Relaxed structures from a DFT study of Si on W's site in free-standing monolayer 2H-WS2

They can include metastable forms and reference structures, such as a clean host or a free molecule. Learned potentials proposed many of the starting structures, and made any amorphous part.

A slab (S72SiW35, charge +2), relaxed in r2SCAN+rVV10:
108
Lattice="19.0199 0 0 -9.5099 16.4717 0 0 0 19" pbc="T T F"
S 7.728 15.442 7.726
S 6.251 12.716 7.821
S 4.629 15.526 7.821
S 9.496 1.835 7.949
S 12.665 1.844 7.907
S 15.895 1.866 7.902
S 11.096 4.582 7.939
S 14.274 4.588 7.935
S 6.337 7.305 7.949
S 9.516 7.317 7.94
S 12.689 7.325 7.937
S 4.731 10.029 7.925
S 7.93 10.045 7.908
S 11.11 10.067 7.935
S 3.115 12.779 7.9
S 9.564 12.831 7.903
S 1.541 15.554 7.925
S 6.337 1.835 7.999
S 1.599 4.53 8.031
S -1.55 4.592 7.982
S 4.758 4.57 7.999
S 7.925 4.575 7.959
S -3.161 7.319 7.962
S 0.008 7.304 7.986
S 3.166 7.298 7.971
S 1.565 10.043 7.95
S -4.752 10.073 7.962
S -1.591 10.062 7.962
S -6.308 12.833 7.982
S -3.18 12.825 7.986
S -0.03 12.805 7.95
S -4.787 15.591 8.031
S -1.607 15.563 7.971
S 3.182 1.837 8.054
S -0.029 1.698 8.211
S -8.055 15.597 8.212
W 7.827 13.682 9.312
W 6.254 16.408 9.311
W 4.73 13.711 9.418
W 9.505 0.004 9.516
W 12.663 0.004 9.459
W 11.098 2.743 9.496
W 14.269 2.734 9.471
W 7.94 2.756 9.536
W 6.357 5.497 9.536
W 9.516 5.493 9.51
W 12.686 5.497 9.502
W 15.85 5.484 9.524
W -1.584 8.239 9.533
W 1.591 8.233 9.535
W 4.757 8.229 9.516
W 7.926 8.239 9.496
W 11.104 8.237 9.502
W 14.261 8.233 9.516
W -3.167 10.979 9.533
W -0.005 10.978 9.521
W 3.158 10.971 9.49
W 6.336 10.964 9.459
W 9.503 10.989 9.471
W 12.674 10.984 9.524
W -1.584 13.732 9.535
W 1.571 13.72 9.49
W 6.354 0.005 9.566
W -1.6 2.827 9.579
W 4.784 2.762 9.59
W 0.016 5.488 9.571
W 3.182 5.5 9.566
W -7.862 13.672 9.58
W -4.75 13.741 9.571
W 3.213 0.053 9.658
W 1.653 2.756 9.658
Si 0.457 0.263 9.932
S 8.036 15.62 10.73
S 12.691 1.82 11.041
S 15.847 1.753 10.996
S 7.922 10.08 11.041
S 3.182 12.818 11.032
S 6.333 12.839 10.979
S 9.442 12.846 10.996
S 4.776 15.536 10.979
S 6.389 1.842 11.129
S 9.535 1.834 11.083
S -1.601 4.626 11.136
S 4.79 4.612 11.129
S 7.951 4.59 11.095
S 11.106 4.574 11.065
S 14.255 4.55 11.063
S -3.181 7.321 11.085
S 0.003 7.341 11.109
S 3.186 7.345 11.108
S 6.356 7.339 11.083
S 9.515 7.33 11.065
S 12.677 7.318 11.076
S -4.76 10.055 11.085
S -1.582 10.067 11.096
S 1.592 10.077 11.082
S 4.761 10.08 11.052
S 11.069 10.069 11.063
S -6.304 12.771 11.136
S -3.15 12.803 11.109
S 0.013 12.812 11.081
S -1.556 15.558 11.107
S 1.601 15.554 11.052
S 3.25 1.876 11.219
S 1.614 4.619 11.166
S -4.702 15.559 11.166
S -0.02 1.939 11.273
S -7.84 15.484 11.274

A slab (S72SiW35, charge +2, net moment 2 μB), relaxed in r2SCAN+rVV10:
108
Lattice="19.0199 0 0 -9.5099 16.4717 0 0 0 19" pbc="T T F"
S 6.283 12.737 7.842
S 4.642 15.521 7.827
S 7.758 15.456 7.752
S 9.5 1.831 7.94
S 12.668 1.839 7.903
S 15.901 1.866 7.895
S 11.096 4.58 7.933
S 14.275 4.587 7.926
S 6.339 7.31 7.944
S 9.517 7.313 7.934
S 12.685 7.323 7.935
S 4.737 10.035 7.92
S 7.928 10.042 7.915
S 1.568 10.054 7.943
S 11.113 10.061 7.938
S -0.025 12.806 7.943
S 3.124 12.783 7.901
S 9.556 12.797 7.918
S 1.548 15.555 7.922
S 3.164 1.829 8.045
S 6.332 1.836 7.989
S -1.557 4.612 7.963
S 1.596 4.563 8.008
S 4.757 4.569 7.989
S 7.921 4.571 7.955
S -3.165 7.329 7.953
S 0.007 7.317 7.975
S 3.166 7.309 7.964
S -4.752 10.073 7.955
S -1.595 10.068 7.955
S -6.332 12.829 7.981
S -3.186 12.826 7.979
S -4.789 15.573 8.016
S -1.609 15.561 7.965
S -0.016 1.744 8.2
S -8.101 15.615 8.217
W 6.27 16.402 9.305
W 4.734 13.711 9.425
W 7.874 13.662 9.362
W 9.504 0.003 9.509
W 12.671 0.002 9.46
W 7.943 2.746 9.526
W 11.098 2.744 9.49
W 14.271 2.733 9.461
W -3.171 5.495 9.515
W 6.351 5.502 9.527
W 9.515 5.489 9.504
W 12.689 5.491 9.496
W -1.584 8.244 9.524
W 1.59 8.246 9.526
W 4.756 8.233 9.509
W 7.931 8.228 9.496
W 11.099 8.233 9.501
W 14.26 8.235 9.511
W -6.336 10.976 9.524
W -3.172 10.984 9.527
W -0.007 10.981 9.513
W 3.165 10.972 9.487
W 6.328 10.965 9.464
W 9.506 10.966 9.484
W -1.582 13.728 9.526
W 1.572 13.724 9.486
W 3.22 0.027 9.636
W 6.343 0.009 9.553
W 1.643 2.806 9.634
W 4.763 2.752 9.574
W -1.593 2.851 9.562
W 0.008 5.498 9.558
W 3.185 5.503 9.554
W -4.764 13.731 9.563
W 11.122 13.671 9.581
Si 0.354 0.22 9.918
S 8.037 15.612 10.766
S 12.695 1.82 11.035
S 15.861 1.759 10.979
S 7.914 10.065 11.045
S 3.18 12.817 11.031
S 6.331 12.827 10.992
S 9.444 12.803 11.029
S 4.786 15.539 10.98
S 1.6 15.556 11.047
S 6.379 1.842 11.114
S 9.535 1.831 11.076
S 14.26 4.549 11.054
S -1.605 4.64 11.128
S 4.785 4.605 11.115
S 7.945 4.583 11.083
S 11.107 4.572 11.059
S -3.181 7.328 11.078
S 0.003 7.35 11.099
S 3.183 7.349 11.096
S 6.353 7.338 11.077
S 9.515 7.32 11.065
S 12.677 7.312 11.069
S -4.755 10.053 11.085
S -1.585 10.071 11.088
S 1.592 10.083 11.075
S 4.758 10.077 11.055
S 11.082 10.057 11.068
S -6.32 12.769 11.132
S -3.155 12.806 11.099
S 0.013 12.813 11.075
S -1.564 15.557 11.094
S 3.222 1.863 11.188
S -0.011 1.954 11.237
S 1.61 4.644 11.155
S -7.86 15.505 11.248
S -4.706 15.55 11.152

A slab (S72SiW35), relaxed in r2SCAN+rVV10:
108
Lattice="19.0199 0 0 -9.5099 16.4717 0 0 0 19" pbc="T T F"
S -0.002 1.921 7.775
S 3.232 1.866 7.811
S 1.608 4.624 7.84
S -7.855 15.514 7.774
S -4.705 15.553 7.84
S 6.381 1.838 7.872
S 9.534 1.83 7.911
S 12.687 1.815 7.945
S -1.599 4.608 7.876
S 4.783 4.606 7.872
S 7.947 4.586 7.9
S 11.107 4.573 7.925
S 14.262 4.553 7.933
S -3.178 7.321 7.91
S 0 7.336 7.893
S 3.18 7.344 7.891
S 6.352 7.339 7.911
S 9.515 7.328 7.924
S 12.678 7.318 7.919
S -4.758 10.058 7.909
S -1.586 10.065 7.902
S 1.588 10.076 7.913
S 4.756 10.081 7.933
S 7.914 10.076 7.944
S 11.077 10.07 7.931
S -6.323 12.784 7.875
S -3.158 12.804 7.893
S 0.01 12.809 7.913
S 3.176 12.814 7.949
S 1.6 15.55 7.934
S -1.56 15.553 7.891
S 15.837 1.771 7.975
S 6.341 12.839 8.005
S 9.451 12.819 7.967
S 4.784 15.542 8.007
S 8.061 15.632 8.259
Si 0.459 0.269 9.167
W 3.232 0.032 9.37
W 6.352 0 9.435
W 1.647 2.788 9.37
W 4.783 2.761 9.415
W 17.391 2.797 9.43
W 0.015 5.489 9.435
W 3.178 5.502 9.435
W -4.752 13.74 9.434
W 11.107 13.661 9.427
W 11.101 2.744 9.492
W 14.262 2.73 9.516
W 7.94 2.751 9.458
W -3.163 5.492 9.473
W 6.353 5.498 9.458
W 9.516 5.493 9.479
W 12.685 5.493 9.488
W -1.586 8.237 9.465
W 1.588 8.236 9.461
W 4.753 8.235 9.475
W 7.928 8.238 9.491
W 11.101 8.236 9.487
W 14.263 8.235 9.478
W -6.335 10.986 9.471
W -3.17 10.979 9.464
W -0.007 10.977 9.473
W 3.159 10.975 9.498
W 6.327 10.964 9.522
W 9.496 10.981 9.513
W -1.584 13.728 9.461
W 1.575 13.718 9.498
W -0.001 16.47 9.475
W 3.152 16.468 9.523
W 4.723 13.706 9.557
W 7.882 13.699 9.644
W 6.298 16.437 9.651
S 0.003 1.734 10.828
S -8.026 15.612 10.822
S 3.189 1.841 10.956
S 6.34 1.834 10.998
S 9.501 1.831 11.038
S -1.556 4.582 11.018
S 1.599 4.555 10.987
S 4.759 4.573 10.998
S 7.925 4.574 11.029
S 11.096 4.58 11.049
S -3.163 7.322 11.036
S 0.005 7.308 11.013
S 3.166 7.306 11.023
S 6.337 7.31 11.038
S 9.516 7.317 11.048
S 12.686 7.323 11.05
S 1.567 10.049 11.041
S -4.751 10.072 11.035
S -1.593 10.062 11.032
S 11.108 10.066 11.05
S -6.325 12.834 11.014
S -3.181 12.822 11.012
S -0.024 12.803 11.041
S -4.77 15.578 10.986
S -1.601 15.559 11.022
S 12.663 1.834 11.078
S 15.877 1.876 11.089
S 14.273 4.585 11.052
S 4.732 10.037 11.063
S 7.921 10.046 11.076
S 6.274 12.738 11.137
S 3.122 12.782 11.086
S 9.562 12.803 11.086
S 4.658 15.531 11.14
S 1.55 15.55 11.062
S 7.769 15.463 11.226

A slab (S72SiW35, net moment 2 μB), relaxed in r2SCAN+rVV10:
108
Lattice="19.0199 0 0 -9.5099 16.4717 0 0 0 19" pbc="T T F"
S -0.019 1.924 7.757
S 3.23 1.865 7.8
S 1.603 4.617 7.839
S -7.853 15.493 7.757
S -4.71 15.551 7.839
S 6.376 1.836 7.874
S 9.528 1.83 7.912
S 12.683 1.817 7.943
S -1.606 4.622 7.859
S 4.778 4.603 7.874
S 7.941 4.584 7.903
S 11.1 4.572 7.924
S 14.257 4.56 7.925
S -3.18 7.325 7.906
S 0 7.338 7.89
S 3.178 7.339 7.892
S 6.349 7.336 7.912
S 9.511 7.326 7.923
S 12.676 7.318 7.918
S -4.756 10.054 7.906
S -1.584 10.066 7.901
S 1.588 10.075 7.912
S 4.755 10.077 7.932
S 7.915 10.075 7.942
S 11.078 10.066 7.924
S -6.31 12.77 7.859
S -3.154 12.802 7.889
S 0.009 12.809 7.911
S -1.564 15.554 7.892
S 1.595 15.55 7.932
S 15.829 1.765 7.975
S 3.177 12.815 7.951
S 6.335 12.837 7.995
S 9.443 12.826 7.975
S 4.775 15.538 7.995
S 8.069 15.639 8.254
Si 0.424 0.244 9.126
W 3.217 0.037 9.358
W -1.614 2.817 9.419
W 1.641 2.767 9.359
W 4.775 2.756 9.415
W 0.005 5.489 9.429
W 3.172 5.496 9.435
W -7.877 13.664 9.419
W -4.753 13.731 9.429
W -3.163 16.47 9.435
W 9.505 -0.001 9.475
W 7.934 2.749 9.46
W 11.095 2.743 9.49
W 14.259 2.741 9.507
W -3.168 5.496 9.467
W 6.348 5.496 9.46
W 9.513 5.492 9.48
W 12.681 5.492 9.485
W -1.587 8.237 9.462
W 1.586 8.235 9.46
W 4.752 8.231 9.475
W 7.924 8.236 9.49
W 11.098 8.236 9.485
W 14.263 8.234 9.475
W -6.334 10.98 9.467
W -3.169 10.978 9.462
W -0.006 10.977 9.472
W 3.158 10.972 9.496
W 6.325 10.969 9.518
W 9.503 10.977 9.506
W -1.585 13.727 9.46
W 1.572 13.72 9.496
W 3.152 16.464 9.518
W 4.731 13.712 9.555
W 7.861 13.688 9.639
W 6.275 16.435 9.639
S -0.032 1.701 10.799
S -8.052 15.593 10.799
S 3.175 1.833 10.953
S 6.333 1.83 10.999
S 9.497 1.83 11.039
S 1.587 4.539 10.977
S -1.562 4.589 11.017
S 4.752 4.568 10.999
S 7.921 4.572 11.031
S 11.093 4.579 11.048
S 14.271 4.588 11.049
S -3.165 7.322 11.032
S 0.003 7.306 11.011
S 3.162 7.302 11.022
S 6.334 7.309 11.039
S 9.512 7.317 11.048
S 12.684 7.323 11.047
S 1.567 10.048 11.041
S -4.751 10.069 11.032
S -1.592 10.062 11.031
S 11.109 10.065 11.048
S -6.316 12.824 11.016
S -3.181 12.821 11.01
S -0.025 12.804 11.04
S -4.785 15.576 10.977
S -1.605 15.558 11.022
S 12.666 1.836 11.07
S 15.874 1.87 11.072
S 4.733 10.037 11.06
S 7.924 10.05 11.069
S 6.272 12.742 11.141
S 3.124 12.784 11.08
S 9.557 12.812 11.071
S 4.661 15.532 11.141
S 1.549 15.551 11.06
S 7.758 15.46 11.243

A slab (S72SiW35, charge +1, net moment 1 μB), relaxed in r2SCAN+rVV10:
108
Lattice="19.0199 0 0 -9.5099 16.4717 0 0 0 19" pbc="T T F"
S -0.018 1.957 7.747
S -7.865 15.499 7.74
S 3.242 1.872 7.792
S 1.613 4.63 7.838
S -4.718 15.559 7.842
S 6.383 1.839 7.877
S 9.535 1.831 7.919
S 14.263 4.547 7.941
S -1.6 4.638 7.866
S 4.786 4.609 7.875
S 7.949 4.585 7.907
S 11.109 4.57 7.935
S -3.18 7.326 7.916
S 0.004 7.348 7.893
S 3.185 7.348 7.895
S 6.354 7.336 7.917
S 9.515 7.322 7.93
S 12.68 7.314 7.924
S -4.757 10.057 7.91
S -1.583 10.072 7.905
S 1.591 10.081 7.919
S 4.758 10.078 7.941
S 11.081 10.059 7.927
S -6.319 12.776 7.863
S -3.157 12.807 7.894
S 0.01 12.814 7.919
S -1.564 15.558 7.897
S 1.601 15.554 7.948
S 12.7 1.819 7.96
S 15.866 1.752 8.02
S 7.915 10.069 7.95
S 3.181 12.818 7.964
S 6.331 12.829 8.005
S 9.441 12.809 7.969
S 4.788 15.538 8.016
S 8.058 15.623 8.259
Si 0.433 0.268 9.095
W 6.344 0.003 9.439
W 3.199 0.051 9.353
W -1.588 2.849 9.434
W 1.653 2.774 9.353
W 4.779 2.761 9.416
W 0.014 5.499 9.434
W 3.182 5.505 9.437
W -4.76 13.737 9.431
W 11.122 13.671 9.416
W 9.505 0.003 9.484
W 12.67 0 9.536
W 11.102 2.741 9.503
W 14.274 2.732 9.533
W 7.939 2.752 9.466
W -3.167 5.492 9.478
W 6.354 5.495 9.465
W 9.518 5.49 9.488
W 12.689 5.492 9.497
W -4.758 8.237 9.482
W -1.584 8.244 9.468
W 1.591 8.239 9.466
W 4.757 8.233 9.483
W 7.928 8.232 9.498
W 11.102 8.232 9.492
W -6.339 10.983 9.47
W -3.171 10.983 9.466
W -0.006 10.982 9.479
W 3.162 10.973 9.506
W 6.328 10.964 9.531
W 9.507 10.97 9.51
W -1.587 13.732 9.466
W 1.572 13.721 9.507
W 4.733 13.711 9.572
W 7.869 13.666 9.637
W 6.274 16.393 9.693
S -0.02 1.748 10.806
S -8.103 15.61 10.791
S 3.178 1.837 10.953
S 6.334 1.834 11.003
S 9.498 1.832 11.05
S 1.6 4.547 10.977
S -1.551 4.613 11.029
S 4.757 4.571 11.003
S 7.925 4.573 11.039
S -3.163 7.327 11.038
S 0.008 7.315 11.017
S 3.167 7.305 11.029
S 6.339 7.307 11.047
S -4.753 10.076 11.037
S -1.593 10.068 11.037
S 1.567 10.051 11.048
S -6.329 12.835 11.013
S -3.187 12.827 11.014
S -0.029 12.807 11.049
S -4.8 15.585 10.973
S -1.611 15.563 11.029
S 12.671 1.839 11.09
S 15.906 1.864 11.098
S 11.098 4.579 11.058
S 14.277 4.587 11.066
S 9.517 7.315 11.057
S 12.688 7.324 11.057
S 4.735 10.034 11.072
S 7.93 10.044 11.079
S 11.113 10.062 11.054
S 3.123 12.782 11.094
S 9.557 12.801 11.077
S 1.546 15.553 11.071
S 6.28 12.735 11.156
S 4.638 15.519 11.171
S 7.749 15.449 11.26

A slab (S72SiW35, charge +1, net moment 3 μB), relaxed in r2SCAN+rVV10:
108
Lattice="19.0199 0 0 -9.5099 16.4717 0 0 0 19" pbc="T T F"
S 3.172 1.83 7.948
S 6.345 1.831 7.939
S 9.507 1.83 7.934
S 12.671 1.831 7.932
S 15.846 1.832 7.941
S -1.589 4.605 7.918
S 1.587 4.603 7.921
S 4.759 4.578 7.939
S 7.925 4.575 7.939
S 11.091 4.576 7.936
S 14.258 4.581 7.933
S -3.174 7.326 7.936
S -0.001 7.329 7.94
S 3.172 7.323 7.938
S 6.34 7.318 7.936
S 9.508 7.318 7.938
S 12.677 7.32 7.934
S -4.754 10.061 7.938
S -1.586 10.066 7.935
S 1.582 10.065 7.935
S 4.751 10.058 7.936
S 7.922 10.057 7.937
S 11.095 10.058 7.937
S -6.317 12.793 7.922
S -3.165 12.806 7.942
S -0.003 12.808 7.935
S 3.16 12.804 7.938
S 6.315 12.791 7.917
S 9.51 12.806 7.945
S -4.73 15.543 7.923
S 4.725 15.542 7.915
S -1.582 15.556 7.938
S 1.576 15.555 7.934
S 0 1.803 8.009
S -7.945 15.566 8.01
S 7.946 15.567 8.006
W 9.508 0.002 9.5
W 4.762 2.749 9.504
W 7.928 2.744 9.502
W 11.089 2.744 9.498
W 14.255 2.749 9.496
W -1.618 2.818 9.498
W 1.616 2.817 9.502
W -3.173 5.496 9.498
W -0.001 5.493 9.5
W 3.17 5.495 9.502
W 6.341 5.493 9.503
W 9.509 5.489 9.501
W 12.677 5.493 9.499
W -1.589 8.24 9.5
W 1.586 8.24 9.501
W 4.756 8.233 9.502
W 7.921 8.231 9.502
W 11.096 8.231 9.501
W 14.261 8.233 9.5
W -6.337 10.976 9.502
W -3.168 10.975 9.501
W -0.001 10.98 9.501
W 3.165 10.975 9.5
W 6.334 10.975 9.5
W 9.508 10.97 9.501
W -7.878 13.661 9.502
W -4.753 13.723 9.503
W -1.581 13.725 9.502
W 1.577 13.725 9.499
W 4.75 13.723 9.497
W 7.876 13.66 9.498
W -6.262 16.46 9.504
W -3.165 16.468 9.504
W 3.162 16.468 9.496
W 6.258 16.461 9.494
Si 9.509 16.47 9.5
S -0.003 1.805 10.992
S -7.948 15.567 10.994
S 7.943 15.568 10.988
S 3.171 1.831 11.059
S 6.347 1.831 11.067
S 9.51 1.83 11.066
S 12.672 1.831 11.061
S 15.845 1.83 11.051
S -1.59 4.604 11.08
S 1.586 4.604 11.081
S 4.759 4.579 11.067
S 7.926 4.575 11.065
S 11.093 4.575 11.063
S 14.258 4.579 11.062
S -3.174 7.324 11.064
S -0.002 7.328 11.061
S 3.172 7.324 11.065
S 6.34 7.319 11.068
S 9.509 7.317 11.065
S 12.678 7.318 11.066
S -4.753 10.059 11.065
S -1.585 10.065 11.066
S 1.583 10.066 11.066
S 4.751 10.06 11.064
S 7.921 10.058 11.065
S 11.095 10.057 11.066
S -6.317 12.793 11.083
S -3.163 12.805 11.063
S -0.001 12.809 11.066
S 3.161 12.806 11.059
S 6.314 12.793 11.079
S 9.507 12.807 11.056
S -4.729 15.543 11.085
S 4.727 15.544 11.077
S -1.579 15.555 11.066
S 1.579 15.556 11.062

A slab (S72SiW35, charge +1, net moment 1 μB), relaxed in r2SCAN+rVV10:
108
Lattice="19.0199 0 0 -9.5099 16.4717 0 0 0 19" pbc="T T F"
S 3.175 1.833 7.947
S 6.348 1.832 7.936
S 9.51 1.831 7.933
S 12.672 1.832 7.934
S 15.847 1.834 7.944
S -1.587 4.606 7.917
S 1.589 4.608 7.917
S 4.761 4.582 7.936
S 7.927 4.577 7.936
S 11.094 4.577 7.936
S 14.26 4.581 7.935
S -3.173 7.326 7.935
S 0 7.33 7.939
S 3.173 7.327 7.935
S 6.341 7.321 7.934
S 9.51 7.319 7.936
S 12.679 7.321 7.933
S -4.752 10.061 7.935
S -1.584 10.067 7.934
S 1.583 10.067 7.933
S 4.751 10.061 7.935
S 7.922 10.059 7.935
S 11.097 10.059 7.936
S -6.315 12.795 7.918
S -3.163 12.807 7.939
S 0 12.809 7.933
S 3.161 12.806 7.937
S 6.314 12.793 7.918
S 9.512 12.807 7.945
S -4.725 15.544 7.918
S 4.726 15.543 7.918
S -1.579 15.556 7.936
S 1.579 15.556 7.935
S 0.003 1.804 8.01
S -7.946 15.572 8.011
S 7.944 15.568 8.008
Si 0.001 0.001 9.499
W 9.51 0.003 9.499
W 7.931 2.745 9.5
W 11.091 2.745 9.499
W 14.255 2.749 9.499
W -1.619 2.822 9.499
W 1.618 2.825 9.5
W 4.765 2.751 9.5
W -3.17 5.498 9.499
W 0.001 5.494 9.499
W 3.171 5.499 9.5
W 6.343 5.495 9.5
W 9.51 5.491 9.499
W 12.678 5.495 9.499
W -1.588 8.242 9.499
W 1.588 8.242 9.499
W 4.757 8.235 9.499
W 7.923 8.233 9.499
W 11.098 8.232 9.499
W 14.262 8.234 9.499
W -6.334 10.978 9.5
W -3.166 10.976 9.5
W 0 10.981 9.499
W 3.166 10.976 9.499
W 6.334 10.976 9.499
W 9.509 10.971 9.499
W -7.876 13.659 9.5
W -4.752 13.726 9.5
W -1.578 13.726 9.5
W 1.579 13.725 9.499
W 4.75 13.723 9.498
W 7.875 13.663 9.498
W -6.255 16.461 9.5
W -3.162 16.469 9.5
W 3.163 16.469 9.499
W 6.26 16.461 9.498
S 0.003 1.804 10.989
S -7.947 15.572 10.989
S 7.945 15.568 10.988
S 3.175 1.833 11.053
S 6.349 1.832 11.064
S 9.511 1.831 11.065
S 12.673 1.831 11.063
S 15.847 1.833 11.053
S -1.587 4.606 11.081
S 1.588 4.608 11.082
S 4.761 4.582 11.064
S 7.927 4.577 11.063
S 11.094 4.577 11.062
S 14.26 4.58 11.062
S -3.173 7.326 11.063
S 0 7.33 11.06
S 3.173 7.327 11.064
S 6.341 7.321 11.066
S 9.511 7.319 11.063
S 12.679 7.32 11.065
S -4.752 10.061 11.063
S -1.584 10.067 11.065
S 1.583 10.067 11.065
S 4.751 10.061 11.063
S 7.922 10.059 11.064
S 11.097 10.059 11.063
S -6.315 12.794 11.082
S -3.162 12.807 11.06
S 0 12.809 11.065
S 3.161 12.807 11.06
S 6.314 12.794 11.079
S 9.511 12.807 11.054
S -4.725 15.544 11.083
S 4.727 15.544 11.079
S -1.578 15.556 11.064
S 1.579 15.556 11.063

A slab (S72SiW35, charge +1, net moment 1 μB), relaxed in HSE06:
108
Lattice="18.9535 0 0 -9.4768 16.4142 0 0 0 19" pbc="T T F"
S 3.232 1.866 7.803
S -0.016 1.955 7.76
S 1.608 4.616 7.847
S -7.839 15.45 7.751
S -4.701 15.505 7.849
S 6.361 1.833 7.885
S 9.503 1.825 7.927
S -1.594 4.625 7.873
S 4.77 4.593 7.883
S 7.922 4.568 7.915
S 11.071 4.553 7.943
S -3.169 7.3 7.923
S 0.004 7.323 7.9
S 3.173 7.322 7.901
S 6.332 7.309 7.923
S 9.483 7.295 7.936
S 12.637 7.286 7.932
S -4.74 10.022 7.916
S -1.579 10.037 7.911
S 1.585 10.045 7.924
S 4.74 10.041 7.945
S 11.043 10.022 7.932
S -6.297 12.732 7.867
S -3.148 12.763 7.9
S 0.009 12.769 7.924
S -1.56 15.504 7.904
S 15.815 1.745 8.033
S 12.656 1.812 7.967
S 14.214 4.529 7.95
S 7.887 10.031 7.954
S 3.168 12.771 7.968
S 6.306 12.78 8.008
S 9.408 12.761 7.973
S 1.594 15.5 7.954
S 4.77 15.483 8.021
S 8.019 15.562 8.257
Si 0.409 0.26 9.095
W 6.321 0.003 9.442
W 3.19 0.052 9.358
W -1.578 2.846 9.439
W 1.652 2.768 9.358
W 4.764 2.752 9.42
W 0.013 5.482 9.438
W 3.171 5.487 9.44
W 11.084 13.624 9.415
W -4.746 13.69 9.432
W 9.471 0.002 9.486
W 12.625 -0.001 9.538
W 7.913 2.741 9.469
W 11.065 2.73 9.507
W 14.222 2.722 9.539
W -3.154 5.473 9.483
W 6.333 5.476 9.467
W 9.485 5.47 9.491
W 12.646 5.472 9.501
W -1.579 8.216 9.47
W 1.586 8.211 9.467
W 4.74 8.204 9.484
W 7.901 8.202 9.499
W 11.064 8.202 9.493
W 14.212 8.208 9.485
W -6.317 10.945 9.471
W -3.161 10.945 9.468
W -0.007 10.943 9.48
W 3.15 10.934 9.506
W 6.304 10.923 9.531
W 9.474 10.928 9.51
W -1.583 13.684 9.467
W 1.566 13.672 9.508
W 7.841 13.612 9.635
W 4.714 13.661 9.572
W 6.248 16.328 9.698
S -0.014 1.746 10.805
S -8.084 15.563 10.782
S 3.17 1.832 10.953
S 6.313 1.827 11.002
S 9.466 1.824 11.048
S 1.597 4.535 10.977
S -1.545 4.6 11.032
S 4.741 4.556 11.002
S 7.898 4.557 11.037
S -3.152 7.303 11.037
S 0.009 7.292 11.015
S 3.156 7.281 11.027
S 6.317 7.281 11.044
S -4.737 10.041 11.034
S -1.589 10.034 11.034
S 1.561 10.016 11.045
S -6.308 12.79 11.01
S -3.178 12.783 11.011
S -0.029 12.762 11.046
S -4.783 15.53 10.973
S -1.605 15.507 11.026
S 12.625 1.83 11.091
S 15.855 1.859 11.096
S 11.06 4.562 11.057
S 14.228 4.57 11.066
S 9.484 7.289 11.054
S 12.644 7.299 11.055
S 4.717 9.998 11.068
S 7.901 10.007 11.075
S 11.074 10.026 11.051
S 3.109 12.735 11.09
S 9.526 12.753 11.071
S 1.539 15.497 11.068
S 6.256 12.688 11.15
S 7.72 15.394 11.249
S 4.617 15.459 11.169

A slab (S72SiW35, charge +1, net moment 3 μB), relaxed in HSE06:
108
Lattice="18.9535 0 0 -9.4768 16.4142 0 0 0 19" pbc="T T F"
S 6.326 1.825 7.94
S 9.477 1.824 7.938
S 12.628 1.825 7.94
S -1.582 4.591 7.923
S 1.583 4.59 7.923
S 4.744 4.565 7.94
S 7.899 4.56 7.941
S 11.055 4.56 7.941
S 14.21 4.565 7.94
S -3.162 7.301 7.94
S 0 7.304 7.943
S 3.162 7.3 7.94
S 6.319 7.294 7.938
S 9.477 7.293 7.941
S 12.635 7.295 7.938
S -4.735 10.026 7.94
S -1.578 10.032 7.939
S 1.578 10.031 7.939
S 4.735 10.025 7.94
S 7.895 10.023 7.94
S 11.059 10.023 7.941
S -6.292 12.748 7.924
S 6.293 12.747 7.923
S -3.151 12.762 7.944
S 0 12.765 7.939
S 3.151 12.761 7.944
S -4.709 15.489 7.923
S -1.573 15.501 7.94
S 1.573 15.501 7.94
S 4.709 15.489 7.923
S 0.001 1.797 8.017
S 3.164 1.826 7.951
S 15.791 1.826 7.951
S 9.477 12.761 7.951
S -7.918 15.514 8.017
S 7.92 15.514 8.016
Si 0.001 -0.001 9.501
W 9.477 0.002 9.5
W 4.75 2.742 9.5
W 7.902 2.735 9.5
W 11.052 2.735 9.499
W 14.204 2.742 9.499
W -1.611 2.812 9.5
W 1.612 2.812 9.5
W -3.16 5.479 9.499
W 0 5.476 9.499
W 3.16 5.479 9.499
W 6.32 5.475 9.5
W 9.477 5.471 9.499
W 12.634 5.475 9.499
W -1.582 8.212 9.499
W 1.582 8.212 9.499
W 4.741 8.205 9.5
W 7.895 8.203 9.5
W 11.059 8.203 9.5
W 14.213 8.205 9.499
W -6.311 10.938 9.5
W -3.155 10.937 9.5
W 0 10.942 9.5
W 3.156 10.937 9.5
W 6.312 10.937 9.5
W 9.477 10.93 9.5
W -7.846 13.612 9.501
W 7.847 13.612 9.5
W -4.734 13.676 9.5
W -1.573 13.677 9.5
W 1.573 13.677 9.5
W 4.734 13.675 9.5
W -6.236 16.403 9.501
W -3.151 16.411 9.5
W 3.152 16.411 9.5
W 6.236 16.403 9.499
S 0 1.799 10.985
S 3.164 1.826 11.049
S 15.79 1.826 11.048
S 9.477 12.761 11.05
S -7.919 15.515 10.985
S 7.92 15.515 10.983
S 6.326 1.825 11.06
S 9.477 1.825 11.061
S 12.628 1.825 11.059
S -1.583 4.591 11.076
S 1.583 4.591 11.076
S 4.744 4.565 11.059
S 7.899 4.56 11.058
S 11.055 4.56 11.058
S 14.21 4.565 11.059
S -3.161 7.301 11.059
S 0 7.304 11.056
S 3.162 7.3 11.059
S 6.319 7.294 11.061
S 9.477 7.293 11.058
S 12.635 7.294 11.061
S -4.734 10.025 11.059
S -1.578 10.031 11.06
S 1.578 10.031 11.06
S 4.735 10.025 11.059
S 7.895 10.022 11.06
S 11.059 10.023 11.06
S -6.292 12.747 11.077
S 6.292 12.747 11.077
S -3.15 12.761 11.056
S 0 12.764 11.061
S 3.151 12.761 11.056
S -4.709 15.489 11.077
S -1.573 15.501 11.059
S 1.573 15.501 11.059
S 4.709 15.489 11.077
